Relaxed structures: Pm-3m NbIr3(100) on Fm-3m NbN(100)

5 cells of NbIr3(100) on 8 of NbN(100), with [02-1] along [001]; the film is strained by +1.3% and +1.3% in the plane and −0.8% along its normal. The learned potential PET-MAD placed the film on the substrate, for up to three pairs of terminations. DFT then relaxed up to 6 Å on each side of the interface, with the rest of the substrate held and the rest of the film rigid, and the same atoms of each slab alone.

The interface (45 Ir, 48 N and 63 Nb atoms), relaxed in r2SCAN+rVV10:
156
Lattice="6.2286 6.2286 0 -6.2286 6.2286 0 0 0 38.4" pbc="T T F"
N -3.106 3.116 7.623
N 0.008 3.116 7.623
N -6.221 6.23 7.623
N -3.106 6.23 7.623
N 0.008 6.23 7.623
N 3.122 6.23 7.623
N -3.106 9.345 7.623
N 0.008 9.345 7.623
Nb -1.551 1.558 7.899
Nb -4.666 4.672 7.899
Nb -1.551 4.672 7.899
Nb 1.563 4.672 7.899
Nb -4.666 7.786 7.899
Nb -1.551 7.786 7.899
Nb 1.563 7.786 7.899
Nb -1.551 10.9 7.899
Nb 0.001 0.001 9.821
Nb -3.113 3.116 9.821
Nb 0.001 3.116 9.821
Nb 3.115 3.116 9.821
Nb -3.113 6.23 9.821
Nb 0.001 6.23 9.821
Nb 3.115 6.23 9.821
Nb 0.001 9.344 9.821
N -1.556 1.559 10.009
N 1.558 1.559 10.009
N -4.67 4.673 10.009
N -1.556 4.673 10.009
N 1.558 4.673 10.009
N 4.673 4.673 10.009
N -1.556 7.788 10.009
N 1.558 7.788 10.009
N 0 0 12.174
Nb -1.557 1.557 12.174
Nb 1.557 1.557 12.174
N -3.114 3.114 12.174
N 0 3.114 12.174
N 3.114 3.114 12.174
Nb -4.671 4.671 12.174
Nb -1.557 4.671 12.174
Nb 1.557 4.671 12.174
Nb 4.671 4.671 12.174
N -3.114 6.229 12.174
N 0 6.229 12.174
N 3.114 6.229 12.174
Nb -1.557 7.786 12.174
Nb 1.557 7.786 12.174
N 0 9.343 12.174
N -1.388 4.672 14.262
N 1.378 4.676 14.269
N -4.501 7.784 14.257
N -1.731 7.788 14.293
N 1.733 7.78 14.261
N 4.498 7.787 14.297
N -1.388 10.896 14.261
N 1.377 10.905 14.252
Nb 0.003 0.169 14.404
Nb 0.002 2.95 14.394
Nb -3.124 3.288 14.379
Nb 3.102 3.288 14.389
Nb 3.113 6.047 14.384
Nb -3.118 6.056 14.384
Nb 0.007 6.399 14.405
Nb 0.006 9.172 14.392
Nb -1.498 1.548 16.422
Nb 1.492 1.559 16.424
Nb -4.619 4.675 16.415
Nb -1.606 4.695 16.424
Nb 4.611 4.665 16.424
Nb -1.5 7.775 16.421
Nb 1.515 7.781 16.424
Nb 1.604 4.672 16.454
N -0.014 3.139 16.664
N 0.004 6.215 16.675
N -3.114 6.27 16.665
N 3.124 6.251 16.661
N -3.117 9.304 16.657
N 3.13 9.316 16.654
N -0.001 9.355 16.668
N -0.011 12.429 16.673
N 1.507 1.568 18.528
N -4.66 4.667 18.531
N -1.557 4.71 18.526
N 1.6 7.779 18.526
N -1.57 10.851 18.526
N 1.568 4.666 18.581
N -1.551 1.556 18.786
N -1.549 7.784 18.785
Nb -3.082 6.114 18.999
Nb -6.109 6.26 19.003
Nb 3.007 9.31 19.003
Nb -0.029 9.457 19.005
Nb 2.977 2.99 19.066
Nb -0.118 3.257 19.073
Nb 3.238 6.086 19.062
Nb 0.149 6.351 19.071
Ir -1.546 7.774 20.963
Ir 4.685 7.77 20.963
Ir 0.985 2.802 21.317
Ir -2.769 4.045 21.289
Ir 3.429 4.075 21.315
Ir -0.289 5.244 21.316
Ir -4.047 6.549 21.29
Ir 2.154 6.52 21.315
Ir 0.956 9.001 21.289
Ir -0.317 11.498 21.29
Nb 0.284 0.927 23.057
Ir -0.942 3.353 23.11
Ir -4.658 4.659 23.101
Nb 1.569 4.659 23.082
Nb -2.161 5.945 23.057
Ir 4.081 5.965 23.11
Ir 0.267 7.171 23.111
Ir -3.353 8.377 23.11
Nb 2.853 8.392 23.058
Nb -0.927 9.602 23.058
Ir -1.545 1.545 25.08
Ir 0.954 2.777 25.062
Ir -2.791 4.044 25.057
Ir 3.451 4.044 25.062
Ir -0.313 5.274 25.062
Ir -4.045 6.528 25.057
Ir 2.184 6.541 25.062
Ir -1.545 7.774 25.079
Ir 0.954 9.02 25.057
Ir -0.299 11.503 25.057
Nb 0.323 0.923 26.915
Nb 1.569 4.66 26.915
Nb -2.169 5.906 26.915
Nb 2.814 8.397 26.915
Nb -0.923 9.643 26.915
Ir -0.921 3.413 26.972
Ir -4.658 4.659 26.972
Ir 4.062 5.905 26.972
Ir 0.324 7.151 26.972
Ir -3.413 8.396 26.972
Ir 0.948 2.785 28.924
Ir -2.789 4.031 28.924
Ir 3.438 4.033 28.926
Ir -0.299 5.279 28.926
Ir -4.037 6.525 28.926
Ir 2.193 6.522 28.924
Ir -1.544 7.768 28.924
Ir 4.684 7.771 28.926
Ir 0.946 9.016 28.926
Ir -0.298 11.505 28.924
Nb 0.324 0.922 30.761
Ir -0.917 3.405 30.761
Nb 1.569 4.659 30.761
Nb -2.168 5.905 30.761
Ir 4.066 5.897 30.761
Ir 0.329 7.143 30.761
Ir -3.408 8.388 30.761
Nb 2.815 8.396 30.761
Nb -0.922 9.642 30.761
Ir 1.575 10.88 30.761

The slab of Fm-3m NbN(100) alone (48 N and 48 Nb atoms), relaxed in r2SCAN+rVV10:
96
Lattice="6.2286 6.2286 0 -6.2286 6.2286 0 0 0 25.6" pbc="T T F"
N -3.106 3.116 7.156
N 0.008 3.116 7.156
N -6.221 6.23 7.156
N -3.106 6.23 7.156
N 0.008 6.23 7.156
N 3.122 6.23 7.156
N -3.106 9.345 7.156
N 0.008 9.345 7.156
Nb -1.551 1.558 7.431
Nb -4.666 4.672 7.431
Nb -1.551 4.672 7.431
Nb 1.563 4.672 7.431
Nb -4.666 7.786 7.431
Nb -1.551 7.786 7.431
Nb 1.563 7.786 7.431
Nb -1.551 10.9 7.431
Nb 0.001 0.001 9.354
Nb -3.113 3.116 9.354
Nb 0.001 3.116 9.354
Nb 3.115 3.116 9.354
Nb -3.113 6.23 9.354
Nb 0.001 6.23 9.354
Nb 3.115 6.23 9.354
Nb 0.001 9.344 9.354
N -1.556 1.559 9.542
N 1.558 1.559 9.542
N -4.67 4.673 9.542
N -1.556 4.673 9.542
N 1.558 4.673 9.542
N 4.673 4.673 9.542
N -1.556 7.788 9.542
N 1.558 7.788 9.542
N 0 0 11.707
Nb -1.557 1.557 11.707
Nb 1.557 1.557 11.707
N -3.114 3.114 11.707
N 0 3.114 11.707
N 3.114 3.114 11.707
Nb -4.671 4.671 11.707
Nb -1.557 4.671 11.707
Nb 1.557 4.671 11.707
Nb 4.671 4.671 11.707
N -3.114 6.229 11.707
N 0 6.229 11.707
N 3.114 6.229 11.707
Nb -1.557 7.786 11.707
Nb 1.557 7.786 11.707
N 0 9.343 11.707
Nb 0.019 0.173 13.829
Nb 0.005 2.959 13.834
Nb -3.095 3.288 13.829
Nb 3.126 3.3 13.829
Nb -3.11 6.073 13.834
Nb 3.125 6.06 13.834
Nb 0.013 6.415 13.829
Nb 0.011 9.174 13.834
N -1.397 4.688 13.936
N 1.413 4.681 13.935
N -4.512 7.801 13.936
N -1.702 7.795 13.935
N 1.725 7.792 13.934
N 4.535 7.785 13.936
N -1.39 10.906 13.934
N 1.42 10.899 13.936
N 0.033 0.09 16.053
N -0.031 3.024 16.052
N -3.081 3.204 16.053
N 3.15 3.201 16.053
N -3.145 6.138 16.052
N 3.08 6.142 16.052
N 0.035 6.315 16.053
N -0.034 9.257 16.052
Nb 1.467 4.639 16.172
Nb -1.463 4.7 16.169
Nb -4.578 7.815 16.169
Nb -1.648 7.754 16.172
Nb 1.648 7.818 16.167
Nb 4.579 7.756 16.174
Nb -1.466 10.932 16.167
Nb 1.465 10.871 16.174
Nb 0.017 3.15 18.131
Nb -0.003 6.221 18.134
Nb -3.097 6.264 18.131
Nb 3.134 6.263 18.131
Nb -3.117 9.334 18.134
Nb 3.114 9.333 18.134
Nb 0.02 9.377 18.131
Nb 0 12.448 18.134
N -1.54 1.572 18.487
N 1.555 1.563 18.484
N -4.654 4.686 18.487
N -1.559 4.677 18.483
N 1.573 4.688 18.485
N 4.671 4.675 18.481
N -1.542 7.802 18.485
N 1.556 7.79 18.482

The strained slab of Pm-3m NbIr3(100) alone (45 Ir and 15 Nb atoms), relaxed in r2SCAN+rVV10:
60
Lattice="6.2286 6.2286 0 -6.2286 6.2286 0 0 0 23.04" pbc="T T F"
Ir 0.879 2.77 6.794
Ir -2.858 4.016 6.794
Ir 3.371 4.016 6.794
Ir -0.366 5.262 6.794
Ir -4.104 6.508 6.794
Ir 2.125 6.507 6.794
Ir -1.612 7.753 6.794
Ir 4.616 7.753 6.794
Ir 0.879 8.999 6.794
Ir -0.367 11.49 6.794
Nb 0.256 0.902 8.497
Nb 1.502 4.639 8.497
Nb -2.235 5.885 8.497
Nb 2.748 8.376 8.497
Nb -0.99 9.622 8.497
Ir -0.99 3.394 8.616
Ir 3.993 5.885 8.616
Ir 0.256 7.131 8.616
Ir -3.481 8.377 8.616
Ir 1.502 10.868 8.616
Ir 0.879 2.77 10.549
Ir -2.858 4.016 10.549
Ir 3.371 4.016 10.549
Ir -0.367 5.262 10.549
Ir -4.104 6.508 10.549
Ir 2.125 6.508 10.549
Ir -1.612 7.753 10.549
Ir 4.616 7.753 10.549
Ir 0.879 8.999 10.549
Ir -0.367 11.49 10.549
Nb 0.256 0.903 12.403
Nb 1.501 4.64 12.403
Nb -2.236 5.886 12.403
Nb 2.747 8.377 12.403
Nb -0.99 9.623 12.403
Ir -0.989 3.393 12.46
Ir 3.994 5.885 12.46
Ir 0.257 7.13 12.46
Ir -3.48 8.376 12.46
Ir 1.503 10.867 12.46
Ir 0.88 2.765 14.412
Ir -2.857 4.011 14.412
Ir 3.37 4.013 14.413
Ir -0.367 5.259 14.413
Ir -4.104 6.505 14.413
Ir 2.126 6.502 14.412
Ir -1.611 7.748 14.412
Ir 4.616 7.75 14.413
Ir 0.879 8.996 14.413
Ir -0.365 11.485 14.412
Nb 0.256 0.902 16.249
Ir -0.984 3.385 16.249
Nb 1.502 4.639 16.249
Nb -2.235 5.885 16.249
Ir 3.999 5.877 16.249
Ir 0.262 7.123 16.249
Ir -3.475 8.368 16.249
Nb 2.747 8.376 16.249
Nb -0.99 9.622 16.249
Ir 1.507 10.86 16.249

The interface (45 Ir, 48 N and 63 Nb atoms), relaxed in r2SCAN+rVV10:
156
Lattice="6.2286 6.2286 0 -6.2286 6.2286 0 0 0 38.4" pbc="T T F"
N -3.106 3.116 7.671
N 0.008 3.116 7.671
N -6.221 6.23 7.671
N -3.106 6.23 7.671
N 0.008 6.23 7.671
N 3.122 6.23 7.671
N -3.106 9.345 7.671
N 0.008 9.345 7.671
Nb -1.551 1.558 7.947
Nb -4.666 4.672 7.947
Nb -1.551 4.672 7.947
Nb 1.563 4.672 7.947
Nb -4.666 7.786 7.947
Nb -1.551 7.786 7.947
Nb 1.563 7.786 7.947
Nb -1.551 10.9 7.947
Nb 0.001 0.001 9.869
Nb -3.113 3.116 9.869
Nb 0.001 3.116 9.869
Nb 3.115 3.116 9.869
Nb -3.113 6.23 9.869
Nb 0.001 6.23 9.869
Nb 3.115 6.23 9.869
Nb 0.001 9.344 9.869
N -1.556 1.559 10.057
N 1.558 1.559 10.057
N -4.67 4.673 10.057
N -1.556 4.673 10.057
N 1.558 4.673 10.057
N 4.673 4.673 10.057
N -1.556 7.788 10.057
N 1.558 7.788 10.057
N 0 0 12.223
Nb -1.557 1.557 12.223
Nb 1.557 1.557 12.223
N -3.114 3.114 12.223
N 0 3.114 12.223
N 3.114 3.114 12.223
Nb -4.671 4.671 12.223
Nb -1.557 4.671 12.223
Nb 1.557 4.671 12.223
Nb 4.671 4.671 12.223
N -3.114 6.229 12.223
N 0 6.229 12.223
N 3.114 6.229 12.223
Nb -1.557 7.786 12.223
Nb 1.557 7.786 12.223
N 0 9.343 12.223
N 1.555 1.758 14.292
N 1.744 7.774 14.287
N -1.355 10.901 14.35
Nb -2.916 3.118 14.416
Nb -0.219 3.128 14.373
Nb 3.114 3.321 14.39
N 1.379 4.683 14.449
Nb 3.125 6.031 14.389
Nb -6.034 6.234 14.382
Nb -3.305 6.229 14.438
Nb -0.013 6.385 14.418
N 4.674 7.605 14.448
N -1.754 7.782 14.38
Nb 0 9.139 14.395
N 1.557 10.709 14.383
N -1.583 4.852 14.455
Nb 4.539 4.654 16.448
Nb -4.713 7.692 16.414
Nb 1.444 7.765 16.411
Nb -4.685 4.787 16.531
Nb -1.462 7.816 16.525
Nb -1.588 1.665 16.634
N 0.071 3.126 16.56
N -0.034 6.146 16.627
N 6.142 6.216 16.595
N -3.046 6.255 16.635
N 3.116 6.321 16.58
N -3.157 9.269 16.608
N 2.973 9.342 16.588
N -0.015 9.415 16.61
Nb -1.596 4.563 16.672
Nb 1.62 4.656 16.682
N 1.539 1.544 18.503
N 1.527 7.799 18.493
N 4.645 4.663 18.729
Nb -0.181 0.221 18.816
Nb -0.027 3.038 18.798
N -4.746 4.892 18.833
Nb 2.856 6.036 18.785
N -1.355 7.819 18.822
Nb -2.972 9.133 18.835
Nb 3.077 9.29 18.81
Nb 0.178 9.488 18.848
N 1.55 4.384 18.921
Nb -3.22 6.265 18.857
Nb 0.041 6.284 18.857
N 4.377 7.72 18.904
N -1.574 4.686 18.953
Ir 4.636 4.658 20.828
Nb -1.592 4.657 21.091
Ir -0.279 2.147 21.23
Nb 2.02 3.509 21.196
Nb -5.228 5.813 21.22
Ir 0.916 5.985 21.233
Ir -2.916 7.17 21.236
Nb 3.491 7.264 21.199
Nb -0.442 8.293 21.223
Ir 2.122 9.573 21.221
Ir 2.833 5.307 23.005
Ir 5.278 6.462 23.015
Ir -2.252 9.088 23.013
Ir 0.209 10.238 23.016
Ir 1.514 1.543 23.065
Ir -2.2 2.807 23.07
Ir 0.251 4.052 23.072
Ir -3.444 5.262 23.071
Ir -0.988 6.504 23.07
Ir 1.528 7.777 23.06
Ir -0.345 2.161 24.991
Nb 2.145 3.418 25.033
Nb -1.595 4.659 25.046
Ir 4.63 4.658 24.986
Nb -5.337 5.899 25.035
Ir 0.905 5.91 24.987
Nb 3.391 7.145 25.034
Ir -2.848 7.158 24.988
Nb -0.356 8.399 25.032
Ir 2.133 9.637 24.989
Ir 1.518 1.544 26.896
Ir -2.219 2.79 26.896
Ir 0.272 4.036 26.896
Ir -3.465 5.282 26.896
Ir 2.764 5.281 26.896
Ir -0.974 6.527 26.896
Ir 5.255 6.528 26.896
Ir 1.518 7.774 26.896
Ir -2.219 9.019 26.896
Ir 0.272 10.264 26.896
Ir -0.35 2.167 28.862
Nb 2.144 3.414 28.929
Nb -1.593 4.66 28.929
Ir 4.633 4.658 28.862
Nb -5.33 5.906 28.929
Ir 0.896 5.904 28.862
Ir -2.841 7.149 28.862
Nb 3.39 7.152 28.929
Nb -0.347 8.397 28.929
Ir 2.142 9.641 28.862
Ir 1.521 1.546 30.66
Ir -2.216 2.791 30.66
Ir 0.276 4.033 30.659
Ir -3.461 5.279 30.659
Ir 2.767 5.283 30.66
Ir -0.97 6.529 30.66
Ir 5.259 6.524 30.659
Ir 1.522 7.77 30.659
Ir -2.215 9.016 30.659
Ir 0.276 10.266 30.66

The strained slab of Pm-3m NbIr3(100) alone (45 Ir and 15 Nb atoms), relaxed in r2SCAN+rVV10:
60
Lattice="6.2286 6.2286 0 -6.2286 6.2286 0 0 0 23.04" pbc="T T F"
Ir -0.332 2.17 6.821
Nb 2.156 3.422 6.773
Nb -1.582 4.667 6.773
Ir 4.651 4.661 6.822
Nb -5.318 5.913 6.773
Ir 0.914 5.907 6.821
Ir -2.823 7.152 6.821
Nb 3.401 7.159 6.773
Nb -0.336 8.406 6.773
Ir 2.16 9.644 6.822
Ir 1.536 1.549 8.638
Ir -2.201 2.795 8.639
Ir 0.289 4.04 8.638
Ir -3.448 5.286 8.638
Ir 2.781 5.286 8.639
Ir -0.956 6.532 8.638
Ir 5.272 6.532 8.638
Ir 1.535 7.777 8.638
Ir -2.202 9.023 8.638
Ir 0.29 10.269 8.639
Ir -0.334 2.172 10.589
Nb 2.158 3.418 10.621
Nb -1.579 4.664 10.621
Ir 4.649 4.664 10.589
Nb -5.316 5.91 10.621
Ir 0.912 5.91 10.589
Ir -2.825 7.155 10.589
Nb 3.404 7.155 10.621
Nb -0.334 8.401 10.621
Ir 2.158 9.647 10.589
Ir 1.535 1.549 12.488
Ir -2.203 2.795 12.488
Ir 0.289 4.042 12.488
Ir -3.448 5.287 12.488
Ir 2.78 5.286 12.488
Ir -0.957 6.532 12.488
Ir 5.272 6.533 12.488
Ir 1.535 7.779 12.488
Ir -2.202 9.024 12.488
Ir 0.289 10.269 12.488
Ir -0.333 2.172 14.454
Nb 2.161 3.42 14.521
Nb -1.576 4.665 14.521
Ir 4.65 4.663 14.454
Nb -5.313 5.911 14.521
Ir 0.913 5.909 14.454
Ir -2.824 7.155 14.454
Nb 3.407 7.157 14.521
Nb -0.331 8.402 14.521
Ir 2.159 9.646 14.454
Ir 1.538 1.551 16.252
Ir -2.199 2.796 16.252
Ir 0.293 4.038 16.251
Ir -3.444 5.284 16.251
Ir 2.784 5.288 16.252
Ir -0.953 6.534 16.252
Ir 5.276 6.529 16.251
Ir 1.539 7.775 16.251
Ir -2.198 9.021 16.251
Ir 0.293 10.271 16.252
